Relaxed structures: Fm-3m PbTe(100) on P4/nmm Ba2OTe(001)

5 cells of PbTe(100) on 4 of Ba2OTe(001), with [031] along [100]; the film is strained by −2.0% and −2.0% in the plane and +0.3% along its normal. The learned potential PET-MAD placed the film on the substrate, for up to three pairs of terminations. DFT then relaxed up to 6 Å on each side of the interface, with the rest of the substrate held and the rest of the film rigid, and the same atoms of each slab alone.

The interface (32 Ba, 16 O, 35 Pb and 51 Te atoms), relaxed in r2SCAN+rVV10:
134
Lattice="10.0835 0 0 0 10.0835 0 0 0 53.76" pbc="T T F"
Ba 0.003 2.524 7.141
Ba 5.045 2.524 7.141
Ba 0.003 7.565 7.141
Ba 5.045 7.565 7.141
Te 2.523 0.003 7.463
Te 7.565 0.003 7.463
Te 2.523 5.045 7.463
Te 7.565 5.045 7.463
O 0.005 2.526 9.522
O 5.047 2.526 9.522
O 0.005 7.567 9.522
O 5.047 7.567 9.522
Ba 5.036 0 10.428
Ba 10.078 0 10.428
Ba 2.514 2.521 10.423
Ba 7.556 2.521 10.423
Ba 5.036 5.042 10.428
Ba 10.078 5.042 10.428
Ba 2.514 7.563 10.423
Ba 7.556 7.563 10.423
O 2.521 0 11.304
O 7.563 0 11.304
O 2.521 5.042 11.304
O 7.563 5.042 11.304
Te 0 2.521 13.389
Te 5.042 2.521 13.389
Te 0 7.563 13.389
Te 5.042 7.563 13.389
Ba 2.521 0 13.743
Ba 7.563 0 13.743
Ba 2.521 5.042 13.743
Ba 7.563 5.042 13.743
Ba 0 2.521 17.057
Ba 5.042 2.521 17.057
Ba 0 7.563 17.057
Ba 5.042 7.563 17.057
Te 2.521 0 17.411
Te 7.563 0 17.411
Te 2.521 5.042 17.411
Te 7.563 5.042 17.411
O 0 2.521 19.496
O 5.042 2.521 19.496
O 0 7.563 19.496
O 5.042 7.563 19.496
Ba 5.051 0.012 20.394
Ba 10.063 0.018 20.382
Ba 2.52 2.505 20.363
Ba 7.563 2.529 20.424
Ba 0.017 5.028 20.402
Ba 5.03 5.018 20.397
Ba 7.559 7.55 20.394
Ba 2.52 7.567 20.389
O 2.505 10.064 21.237
O 2.533 5.046 21.274
O 7.568 5.072 21.338
O 7.555 10.041 21.325
Te 5.025 2.549 23.222
Te 10.062 2.458 23.216
Te 0.083 7.496 23.42
Te 4.996 7.633 23.42
Ba 7.537 0.009 23.747
Ba 2.507 0.079 23.657
Ba 2.523 4.939 23.698
Ba 7.595 5.024 23.747
Pb 0.606 6.821 26.663
Pb 4.8 8.439 26.658
Te 9.828 3.712 27.046
Te 7.773 7.652 26.989
Te 5.835 1.501 27.051
Te 3.727 5.589 27.076
Te 1.802 9.651 27.112
Pb 8.935 0.714 27.24
Pb 2.822 2.568 27.156
Pb 6.713 4.522 27.332
Pb 5.8 1.499 30.209
Te 2.78 2.595 30.207
Pb 9.849 3.696 30.2
Te 0.732 6.67 30.212
Pb 7.804 7.653 30.207
Te 4.797 8.62 30.214
Te 8.858 0.6 30.265
Te 6.779 4.605 30.321
Pb 3.706 5.671 30.267
Pb 1.823 9.611 30.302
Pb 8.824 0.581 33.544
Te 5.799 1.589 33.544
Pb 2.774 2.598 33.544
Te 9.832 3.606 33.544
Pb 6.807 4.614 33.544
Te 3.782 5.623 33.544
Pb 0.757 6.631 33.544
Te 7.816 7.639 33.544
Pb 4.791 8.648 33.544
Te 1.766 9.656 33.544
Te 8.824 0.581 36.808
Pb 5.799 1.589 36.808
Te 2.774 2.598 36.808
Pb 9.832 3.606 36.808
Te 6.807 4.614 36.808
Pb 3.782 5.623 36.808
Te 0.757 6.631 36.808
Pb 7.816 7.639 36.808
Te 4.791 8.648 36.808
Pb 1.766 9.656 36.808
Pb 8.824 0.581 40.073
Te 5.799 1.589 40.073
Pb 2.774 2.598 40.073
Te 9.832 3.606 40.073
Pb 6.807 4.614 40.073
Te 3.782 5.623 40.073
Pb 0.757 6.631 40.073
Te 7.816 7.639 40.073
Pb 4.791 8.648 40.073
Te 1.766 9.656 40.073
Te 8.823 0.579 43.346
Te 2.773 2.595 43.346
Te 6.807 4.612 43.346
Te 0.756 6.629 43.346
Te 4.79 8.646 43.346
Pb 5.8 1.589 43.468
Pb 9.834 3.606 43.468
Pb 3.784 5.622 43.468
Pb 7.817 7.639 43.468
Pb 1.767 9.656 43.468
Pb 8.834 0.579 46.436
Pb 2.784 2.595 46.436
Pb 6.817 4.612 46.436
Pb 0.767 6.629 46.436
Pb 4.8 8.645 46.436
Te 5.806 1.584 46.62
Te 9.84 3.601 46.62
Te 3.79 5.617 46.62
Te 7.823 7.634 46.62
Te 1.773 9.651 46.62

The strained slab of Fm-3m PbTe(100) alone (35 Pb and 35 Te atoms), relaxed in r2SCAN+rVV10:
70
Lattice="10.0835 0 0 0 10.0835 0 0 0 33.6" pbc="T T F"
Te 5.798 1.589 6.994
Te 9.831 3.603 6.994
Te 3.783 5.621 6.994
Te 7.815 7.638 6.996
Te 1.763 9.653 6.995
Pb 8.825 0.58 7.171
Pb 2.775 2.596 7.171
Pb 6.809 4.614 7.171
Pb 0.757 6.63 7.17
Pb 4.793 8.648 7.17
Pb 5.8 1.585 10.14
Pb 9.834 3.602 10.14
Pb 3.785 5.619 10.141
Pb 7.817 7.635 10.141
Pb 1.767 9.652 10.141
Te 8.824 0.577 10.257
Te 2.774 2.593 10.257
Te 6.807 4.609 10.258
Te 0.758 6.625 10.257
Te 4.79 8.644 10.258
Pb 8.821 0.579 13.53
Te 5.796 1.587 13.53
Pb 2.771 2.596 13.53
Te 9.83 3.604 13.53
Pb 6.805 4.612 13.53
Te 3.78 5.621 13.53
Pb 0.755 6.629 13.53
Te 7.813 7.638 13.53
Pb 4.788 8.646 13.53
Te 1.763 9.654 13.53
Te 8.821 0.579 16.794
Pb 5.796 1.587 16.794
Te 2.771 2.596 16.794
Pb 9.83 3.604 16.794
Te 6.805 4.612 16.794
Pb 3.78 5.621 16.794
Te 0.755 6.629 16.794
Pb 7.813 7.638 16.794
Te 4.788 8.646 16.794
Pb 1.763 9.654 16.794
Pb 8.821 0.579 20.058
Te 5.796 1.587 20.058
Pb 2.771 2.596 20.058
Te 9.83 3.604 20.058
Pb 6.805 4.612 20.058
Te 3.78 5.621 20.058
Pb 0.755 6.629 20.058
Te 7.813 7.638 20.058
Pb 4.788 8.646 20.058
Te 1.763 9.654 20.058
Te 8.821 0.577 23.332
Te 2.771 2.594 23.332
Te 6.804 4.61 23.332
Te 0.754 6.627 23.332
Te 4.787 8.644 23.332
Pb 5.798 1.587 23.454
Pb 9.831 3.604 23.454
Pb 3.781 5.62 23.454
Pb 7.814 7.637 23.454
Pb 1.764 9.654 23.454
Pb 8.831 0.577 26.421
Pb 2.781 2.594 26.421
Pb 6.814 4.61 26.421
Pb 0.764 6.627 26.421
Pb 4.798 8.644 26.421
Te 5.804 1.582 26.606
Te 9.837 3.599 26.606
Te 3.787 5.616 26.606
Te 7.82 7.632 26.606
Te 1.77 9.649 26.606
